Relaxed structures from a DFT study of interstitial H in amorphous In-Ga-Zn oxide (In:Ga:Zn = 5:1:3)

They can include metastable forms and reference structures, such as a clean host or a free molecule. Learned potentials proposed many of the starting structures, and made any amorphous part.

A periodic cell (Ga8HIn40O96Zn24, charge -1), relaxed in r2SCAN:
169
Lattice="12.8931 0 0 0 12.8931 0 0 0 12.8931" pbc="T T T"
O 4.204 9.991 0.136
O 7.255 10.855 0.13
O 7.645 3.088 0.155
O 5.872 7.891 0.35
Zn 9.296 1.961 0.379
O 12.048 8.253 0.417
In 1.521 4.719 0.67
O 4.265 2.592 0.902
In 6.247 1.633 0.951
O 12.492 2.88 1.049
O 3.357 5.821 0.988
O 8.946 8.341 1
In 3.838 7.864 1.149
Zn 0.017 12.019 1.205
O 8.285 0.66 1.448
Zn 0.592 7.634 1.421
O 9.604 5.565 1.55
O 12.788 5.738 1.635
In 10.773 9.614 1.634
Zn 4.688 11.187 1.56
O 6.199 5.433 1.671
Zn 7.148 8.809 1.687
H 2.338 11.398 1.666
In 7.977 4.24 1.92
O 5.529 12.832 1.899
Zn 2.838 1.838 2.013
O 9.689 2.881 2.115
In 7.584 11.681 2.109
In 4.437 4.335 2.198
O 1.309 0.64 2.312
In 11.253 4.332 2.253
O 2.334 3.708 2.369
Ga 9.353 7.121 2.396
Ga 12.627 1.654 2.454
O 2.028 8.1 2.511
O 12.509 10.65 2.53
O 2.832 11.12 2.475
O 6.074 10.185 2.562
O 11.288 0.439 2.823
O 6.406 2.883 2.825
O 9.31 10.644 2.804
O 4.675 7.892 3.092
O 10.712 8.045 3.234
O 7.871 7.788 3.314
In 9.272 1.157 3.382
In 6.209 6.53 3.579
In 1.364 9.806 3.647
O 3.795 1.448 3.727
O 12.494 3.006 3.715
Zn 1.212 4.16 3.83
O 7.763 5.078 3.931
Zn 5.554 0.43 3.964
O 7.433 12.847 4.001
O 10.892 5.313 4.113
In 2.641 12.598 4.084
O 4.482 5.32 4.159
In 2.939 7.046 4.223
Zn 9.279 9.257 4.315
In 11.609 11.863 4.349
In 5.158 9.656 4.395
In 12.152 6.872 4.531
O 1.175 5.9 4.587
In 7.044 3.233 4.844
O 0.961 11.555 4.839
O 4.522 11.672 4.838
O 0.247 8.635 4.867
O 3.11 9.162 4.901
O 9.078 2.603 4.981
O 7.27 9.946 5.194
O 9.798 12.868 5.158
O 10.664 10.251 5.331
Zn 10.379 4.044 5.416
Zn 8.409 5.925 5.517
Zn 0.084 2.4 5.635
O 1.757 3.307 5.554
O 5.909 7.595 5.615
In 3.638 2.35 5.688
In 8.105 11.784 5.736
O 12.253 0.626 5.801
O 5.755 1.853 5.793
O 2.806 0.46 6.106
O 8.833 7.728 6.093
O 6.834 4.729 6.387
O 3.112 6.718 6.374
In 5.024 5.856 6.507
Ga 7.243 8.6 6.456
In 12.067 9.307 6.548
Zn 2.007 5.042 6.552
In 10.296 1.321 6.683
O 11.523 3.111 6.747
O 11.765 7.136 6.652
Zn 2.814 8.655 6.78
O 3.923 4 6.938
O 9.525 5.057 6.882
In 0.918 12.575 6.853
In 4.199 11.884 7.032
O 6.41 12.097 7.066
O 4.208 9.786 7.635
O 12.475 11.111 7.641
O 1.105 8.741 7.698
O 9.012 11.558 7.694
In 6.491 1.265 7.782
O 8.546 1.959 7.753
In 9.937 7.082 7.828
In 8.022 4.199 8.102
O 1.097 1.364 8.21
Zn 11.884 4.285 8.191
O 0.883 5.147 8.165
O 7.127 9.126 8.184
O 2.289 11.753 8.265
O 4.578 0.595 8.483
In 0.051 7.065 8.482
O 10.884 8.936 8.532
O 5.215 5.72 8.614
O 10.982 0.78 8.718
Ga 4.626 3.959 8.656
In 10.708 11.111 8.811
In 7.282 11.16 8.819
O 6.256 3.136 8.939
O 8.346 6.286 9.032
Zn 2.764 0.931 9.078
O 11.215 5.845 9.103
In 1.037 10.28 9.155
Ga 12.589 1.481 9.317
Ga 4.386 9.656 9.436
O 7.225 0.28 9.634
Zn 7.196 7.756 9.587
O 3.272 3.252 9.659
In 9.148 1.169 9.842
O 12.524 3.277 9.859
O 8.758 3.477 10.047
In 1.527 4.424 10.134
O 2.647 6.285 10.192
O 5.549 10.973 10.18
Zn 4.553 6.334 10.314
O 0.365 8.2 10.274
O 5.228 8.199 10.293
Zn 5.302 0.21 10.423
O 2.767 9.885 10.374
O 12.279 10.825 10.428
O 9.641 11.929 10.511
In 9.701 5.356 10.646
O 3.277 0.693 11.001
O 7.892 9.027 10.991
O 0.018 0.867 11.069
In 6.92 3.605 11.13
Ga 1.575 7.245 11.29
In 11.542 8.964 11.292
O 10.404 7.229 11.423
O 5.145 4.737 11.476
O 5.772 1.759 11.632
O 10.28 1.456 11.721
In 3.842 2.728 11.69
O 7.812 5.81 11.731
Zn 1.657 0.124 11.752
Zn 8.73 10.713 11.807
In 12.02 2.79 11.914
O 0.602 5.781 11.857
In 6.011 9.568 11.888
In 11.364 12.315 11.931
O 1.811 3.335 12.004
O 10.882 4.495 12.163
Zn 8.631 7.581 12.17
Ga 2.565 10.063 12.191
O 10.494 10.367 12.553
Zn 6.126 6.013 12.708
Zn 11.664 6.226 12.709
O 2.133 8.3 12.682
O 1.645 11.472 12.886

A periodic cell (Ga8HIn40O96Zn24, charge -1), relaxed in HSE06:
169
Lattice="12.8931 0 0 0 12.8931 0 0 0 12.8931" pbc="T T T"
O 4.207 9.992 0.128
O 7.256 10.821 0.146
O 7.653 3.089 0.178
Zn 9.288 1.936 0.396
O 5.857 7.882 0.363
O 12.055 8.251 0.437
In 1.482 4.719 0.644
In 6.271 1.647 0.992
O 4.313 2.644 0.952
O 12.47 2.87 1.005
O 3.293 5.88 0.96
O 8.956 8.315 1.003
In 3.829 7.903 1.152
Zn 0.018 11.988 1.183
Zn 0.602 7.613 1.428
O 8.305 0.626 1.461
O 9.583 5.529 1.595
O 12.766 5.724 1.604
In 10.766 9.605 1.644
Zn 4.686 11.198 1.553
O 6.184 5.372 1.687
Zn 7.157 8.816 1.691
H 2.343 11.424 1.674
O 5.538 12.841 1.893
Zn 2.853 1.867 2.035
In 7.986 4.195 1.977
O 9.717 2.856 2.123
In 4.341 4.438 2.143
In 7.58 11.672 2.116
O 1.317 0.661 2.295
O 2.302 3.732 2.335
In 11.255 4.317 2.26
Ga 12.621 1.644 2.418
Ga 9.34 7.105 2.397
O 2.027 8.136 2.511
O 12.499 10.641 2.525
O 2.83 11.143 2.478
O 6.061 10.193 2.563
O 9.273 10.593 2.79
O 11.284 0.45 2.862
O 6.597 2.755 2.88
O 4.67 7.899 3.094
O 10.697 8.025 3.239
O 7.845 7.759 3.295
In 9.256 1.155 3.397
In 6.187 6.518 3.567
In 1.347 9.822 3.648
O 3.797 1.452 3.736
O 12.522 2.997 3.677
Zn 1.213 4.178 3.828
Zn 5.572 0.439 3.968
O 7.725 5.072 3.961
O 7.445 12.811 4.01
O 4.444 5.331 4.109
O 10.948 5.293 4.109
In 2.644 12.609 4.092
In 2.937 7.076 4.225
Zn 9.304 9.242 4.315
In 5.142 9.687 4.383
In 11.618 11.892 4.371
In 12.156 6.877 4.534
O 1.182 5.931 4.553
O 0.958 11.576 4.814
In 7.07 3.216 4.883
O 0.232 8.647 4.857
O 3.113 9.171 4.903
O 4.503 11.684 4.851
O 9.098 2.6 4.995
O 7.217 9.955 5.213
O 9.789 12.876 5.189
O 10.68 10.267 5.312
Zn 10.37 4.07 5.424
Zn 0.069 2.409 5.595
O 1.756 3.324 5.552
Zn 8.327 5.943 5.55
O 5.939 7.534 5.62
In 3.634 2.355 5.679
In 8.101 11.776 5.749
O 12.264 0.63 5.826
O 5.749 1.861 5.808
O 2.792 0.487 6.101
O 8.821 7.746 6.083
O 6.808 4.7 6.416
O 3.121 6.719 6.36
In 5.017 5.856 6.519
Ga 7.224 8.602 6.453
In 12.058 9.304 6.537
Zn 2.014 5.05 6.559
O 11.761 7.123 6.632
In 10.299 1.345 6.684
O 11.528 3.125 6.739
Zn 2.821 8.672 6.793
O 3.925 3.995 6.934
O 9.482 5.06 6.87
In 0.921 12.566 6.861
In 4.165 11.879 7.041
O 6.395 12.11 7.066
O 4.256 9.761 7.641
O 12.442 11.107 7.641
O 1.087 8.71 7.688
O 8.989 11.523 7.707
In 6.478 1.258 7.788
O 8.534 1.948 7.755
In 9.932 7.066 7.792
In 8.019 4.183 8.109
O 2.276 11.594 8.107
Zn 11.924 4.272 8.203
O 0.898 5.167 8.188
O 7.127 9.127 8.179
O 1.123 1.294 8.27
O 4.564 0.584 8.492
In 0.016 7.067 8.477
O 10.879 8.914 8.46
Ga 4.645 3.96 8.644
O 5.202 5.717 8.614
O 10.977 0.833 8.714
In 10.687 11.049 8.807
In 7.243 11.158 8.798
O 6.253 3.122 8.941
O 8.354 6.295 9.016
Zn 2.841 1.203 9.112
O 11.2 5.835 9.071
In 1.022 10.253 9.125
Ga 12.594 1.471 9.331
Ga 4.385 9.657 9.443
O 7.224 0.268 9.631
O 3.286 3.246 9.644
Zn 7.21 7.771 9.584
In 9.145 1.137 9.823
O 12.563 3.272 9.871
O 8.743 3.494 10.039
In 1.54 4.437 10.153
O 2.666 6.268 10.227
O 5.554 10.965 10.191
Zn 4.567 6.334 10.322
O 0.363 8.178 10.268
O 5.226 8.204 10.307
Zn 5.297 0.217 10.438
O 2.759 9.912 10.358
O 12.278 10.784 10.414
O 9.666 11.912 10.502
In 9.69 5.382 10.617
O 3.288 0.757 11.026
O 7.887 9.024 10.999
O 0.001 0.882 11.084
In 6.945 3.597 11.153
Ga 1.582 7.246 11.289
In 11.586 8.961 11.346
O 10.429 7.241 11.403
O 5.176 4.724 11.483
Zn 1.662 0.159 11.75
O 10.234 1.451 11.7
O 5.79 1.768 11.658
In 3.897 2.768 11.728
O 7.823 5.827 11.716
O 0.6 5.784 11.842
Zn 8.736 10.697 11.814
In 11.935 2.778 11.891
In 6.015 9.552 11.895
In 11.362 12.299 11.928
O 1.9 3.381 12.001
O 10.862 4.507 12.114
Zn 8.662 7.591 12.161
Ga 2.571 10.079 12.175
O 10.494 10.342 12.56
Zn 6.176 6.006 12.737
Zn 11.664 6.216 12.688
O 2.133 8.321 12.665
O 1.677 11.494 12.873
